Relaxed structures: I41md TaP(103) on Pmn21 Ag3AsS4(010)

4 cells of TaP(103) on 2 of Ag3AsS4(010), with [010] along [001]; the film is strained by +2.3% and −1.2% in the plane and −0.1% along its normal. The learned potential PET-MAD placed the film on the substrate, for up to three pairs of terminations. DFT then relaxed up to 6 Å on each side of the interface, with the rest of the substrate held and the rest of the film rigid, and the same atoms of each slab alone.

The interface (48 Ag, 16 As, 40 P, 64 S and 40 Ta atoms), relaxed in r2SCAN+rVV10:
208
Lattice="6.5578 0 0 0 15.4494 0 0 0 51.84" pbc="T T F"
S 6.11 2.111 6.681
S 6.107 5.625 6.692
S 6.11 9.836 6.681
S 6.107 13.35 6.692
Ag 3.902 1.764 7.644
Ag 3.902 9.489 7.644
S 2.41 3.859 7.748
Ag 3.897 5.954 7.651
S 2.41 11.584 7.748
Ag 3.897 13.679 7.651
As 0.218 3.866 7.809
As 0.218 11.591 7.809
Ag 6.388 0.009 8.101
Ag 6.388 7.734 8.101
S 2.48 0.001 8.62
S 2.48 7.726 8.62
S 5.896 3.863 9.848
S 5.896 11.588 9.848
Ag 3.288 3.86 10.155
Ag 3.288 11.585 10.155
S 5.658 7.723 10.55
S 5.658 15.448 10.55
As 3.469 0 10.584
As 3.469 7.724 10.584
Ag 0.336 2.116 11.347
Ag 0.336 5.609 11.347
Ag 0.336 9.84 11.347
Ag 0.336 13.334 11.347
S 2.789 1.781 11.653
S 2.789 5.944 11.653
S 2.789 9.506 11.653
S 2.789 13.668 11.653
S 6.068 2.081 13.78
S 6.068 5.644 13.78
S 6.068 9.806 13.78
S 6.068 13.368 13.78
Ag 3.615 1.747 14.086
Ag 3.615 5.978 14.086
Ag 3.615 9.471 14.086
Ag 3.615 13.703 14.086
As 0.188 3.862 14.882
S 2.372 3.862 14.888
As 0.188 11.587 14.882
S 2.372 11.587 14.888
Ag 6.533 0 15.143
Ag 6.533 7.725 15.143
S 2.553 0 15.525
S 2.553 7.725 15.525
S 5.832 3.862 16.874
S 5.832 11.587 16.874
Ag 3.254 3.862 17.257
Ag 3.254 11.587 17.257
As 3.467 0 17.517
S 5.651 0 17.512
As 3.467 7.725 17.517
S 5.651 7.725 17.512
Ag 0.336 2.116 18.313
Ag 0.336 5.609 18.313
Ag 0.336 9.84 18.313
Ag 0.336 13.334 18.313
S 2.789 1.781 18.619
S 2.789 5.944 18.619
S 2.789 9.506 18.619
S 2.789 13.668 18.619
S 6.068 2.081 20.746
S 6.068 5.644 20.746
S 6.068 9.806 20.746
S 6.068 13.368 20.746
Ag 3.615 1.747 21.052
Ag 3.615 5.978 21.052
Ag 3.615 9.471 21.052
Ag 3.615 13.703 21.052
As 0.188 3.862 21.849
As 0.188 11.587 21.849
S 2.372 3.862 21.854
S 2.372 11.587 21.854
Ag 6.533 0 22.109
Ag 6.533 7.725 22.109
S 2.553 0 22.491
S 2.553 7.725 22.491
S 5.832 3.862 23.841
S 5.832 11.587 23.841
Ag 3.254 3.862 24.223
Ag 3.254 11.587 24.223
As 3.467 0 24.483
S 5.651 0 24.478
As 3.467 7.725 24.483
S 5.651 7.725 24.478
Ag 0.336 2.116 25.28
Ag 0.336 5.609 25.28
Ag 0.336 9.84 25.28
Ag 0.336 13.334 25.28
S 2.789 1.781 25.586
S 2.789 5.944 25.586
S 2.789 9.506 25.586
S 2.789 13.668 25.586
S 6.068 2.081 27.713
S 6.068 5.644 27.713
S 6.068 9.806 27.713
S 6.068 13.368 27.713
Ag 3.614 2.215 27.925
Ag 3.603 6.136 28.035
Ag 3.59 13.692 27.99
Ag 3.638 9.252 28.074
S 2.418 11.527 28.672
As 0.225 11.604 28.794
As 0.116 3.865 28.854
S 2.302 4.016 29.049
Ag 0.009 7.75 29.023
Ag 0.249 15.437 29.031
S 2.755 0.217 29.299
S 2.51 7.703 29.659
S 5.605 3.925 30.757
Ag 3.596 11.746 30.862
S 6.116 11.702 30.902
Ag 2.636 2.534 31.038
As 3.547 14.669 31.143
S 5.556 7.432 31.311
S 5.705 15.347 31.31
As 3.355 7.372 31.719
Ag 0.118 9.507 31.994
S 2.7 9.624 32.224
Ag 5.967 2.089 32.448
S 2.586 4.639 32.489
S 2.424 0.629 32.595
Ag 0.169 5.542 32.631
Ag 6.131 13.494 32.98
S 2.685 12.621 33.218
P 4.341 2.441 34.32
P 2.731 10.014 34.341
P 5.973 10.123 34.285
P 1.02 2.42 34.368
Ta 2.682 4.236 34.769
P 5.977 6.684 34.838
P 2.714 6.786 34.87
Ta 1.074 11.86 34.912
Ta 4.338 11.894 34.901
P 0.975 14.476 34.888
P 4.411 14.476 34.854
Ta 5.95 4.103 35.007
Ta 2.699 0.794 35.327
Ta 5.967 0.875 35.516
Ta 1.022 8.52 35.495
Ta 4.389 8.512 35.511
P 1.077 4.583 36.772
P 4.309 4.586 36.781
P 2.705 12.281 36.77
P 5.979 12.309 36.772
P 1.089 1.244 37.338
P 4.298 1.253 37.339
Ta 1.063 14.138 37.346
Ta 4.334 14.147 37.332
Ta 2.698 6.442 37.366
Ta 5.98 6.418 37.357
P 2.702 8.967 37.363
P 5.987 8.965 37.376
Ta 2.693 3.1 37.999
Ta 5.974 3.092 37.959
Ta 1.063 10.812 37.968
Ta 4.34 10.809 37.97
P 2.7 14.546 39.246
P 5.976 14.549 39.243
P 1.059 6.821 39.254
P 4.337 6.821 39.254
Ta 1.059 0.934 39.858
Ta 4.338 0.934 39.858
P 1.059 3.488 39.852
P 4.338 3.488 39.852
Ta 2.698 8.659 39.858
Ta 5.977 8.659 39.858
P 2.698 11.213 39.852
P 5.977 11.213 39.852
Ta 2.698 5.332 40.469
Ta 5.977 5.332 40.469
Ta 1.059 13.057 40.469
Ta 4.338 13.057 40.469
P 2.698 1.315 41.731
P 5.977 1.315 41.731
P 1.059 9.04 41.731
P 4.338 9.04 41.731
P 1.058 5.769 42.303
P 4.337 5.769 42.303
P 2.698 13.494 42.303
P 5.977 13.494 42.303
Ta 1.059 3.172 42.362
Ta 4.338 3.172 42.362
Ta 2.698 10.897 42.362
Ta 5.977 10.897 42.362
Ta 2.699 7.611 43.07
Ta 5.978 7.611 43.07
Ta 1.06 15.335 43.07
Ta 4.339 15.335 43.07
P 2.698 3.667 44.305
P 5.977 3.667 44.305
P 1.058 11.392 44.305
P 4.337 11.392 44.305
Ta 1.057 5.448 44.66
Ta 4.336 5.448 44.66
Ta 2.696 13.172 44.66
Ta 5.975 13.172 44.66
Ta 1.058 1.99 44.999
Ta 4.337 1.99 44.999
Ta 2.697 9.715 44.999
Ta 5.976 9.715 44.999
P 2.698 0.111 45.177
P 5.977 0.111 45.177
P 1.058 7.835 45.177
P 4.337 7.835 45.177

The strained slab of I41md TaP(103) alone (40 P and 40 Ta atoms), relaxed in r2SCAN+rVV10:
80
Lattice="6.5578 0 0 0 15.4494 0 0 0 24" pbc="T T F"
P 1.059 2.464 6.564
P 4.338 2.464 6.564
P 2.698 10.188 6.563
P 5.977 10.189 6.564
P 2.698 6.696 7.109
P 5.977 6.696 7.109
P 1.059 14.421 7.109
P 4.338 14.42 7.109
Ta 2.698 4.148 7.32
Ta 5.977 4.148 7.32
Ta 1.059 11.872 7.32
Ta 4.337 11.872 7.32
Ta 2.698 0.827 7.721
Ta 5.977 0.827 7.721
Ta 1.059 8.552 7.721
Ta 4.338 8.552 7.721
P 1.059 4.603 9.111
P 4.338 4.603 9.111
P 2.698 12.328 9.111
P 5.977 12.328 9.11
P 1.059 1.254 9.612
P 4.338 1.254 9.612
Ta 2.698 6.453 9.641
Ta 5.977 6.453 9.641
P 2.698 8.979 9.612
P 5.977 8.979 9.612
Ta 1.059 14.177 9.641
Ta 4.338 14.177 9.641
Ta 2.698 3.098 10.255
Ta 5.977 3.098 10.255
Ta 1.059 10.823 10.255
Ta 4.338 10.823 10.255
P 1.059 6.834 11.534
P 4.338 6.834 11.534
P 2.698 14.559 11.534
P 5.977 14.559 11.534
Ta 1.059 0.94 12.137
Ta 4.338 0.94 12.137
P 1.059 3.494 12.131
P 4.338 3.494 12.131
Ta 2.698 8.665 12.137
Ta 5.977 8.665 12.137
P 2.698 11.219 12.131
P 5.977 11.219 12.131
Ta 2.698 5.338 12.748
Ta 5.977 5.338 12.748
Ta 1.059 13.063 12.748
Ta 4.338 13.063 12.748
P 2.698 1.321 14.011
P 5.977 1.321 14.011
P 1.059 9.046 14.011
P 4.338 9.046 14.011
Ta 1.059 3.179 14.641
Ta 4.338 3.179 14.641
P 1.058 5.775 14.582
P 4.337 5.775 14.582
Ta 2.698 10.903 14.641
Ta 5.977 10.903 14.641
P 2.698 13.5 14.582
P 5.977 13.5 14.582
Ta 2.699 7.617 15.349
Ta 5.978 7.617 15.349
Ta 1.06 15.341 15.349
Ta 4.339 15.341 15.349
P 2.698 3.674 16.584
P 5.976 3.674 16.584
P 1.058 11.398 16.584
P 4.337 11.398 16.584
Ta 1.057 5.454 16.939
Ta 4.336 5.454 16.939
Ta 2.696 13.178 16.939
Ta 5.975 13.178 16.939
Ta 1.058 1.996 17.278
Ta 4.337 1.996 17.278
Ta 2.697 9.721 17.278
Ta 5.976 9.721 17.278
P 2.698 0.117 17.456
P 5.977 0.117 17.456
P 1.058 7.841 17.456
P 4.337 7.841 17.456
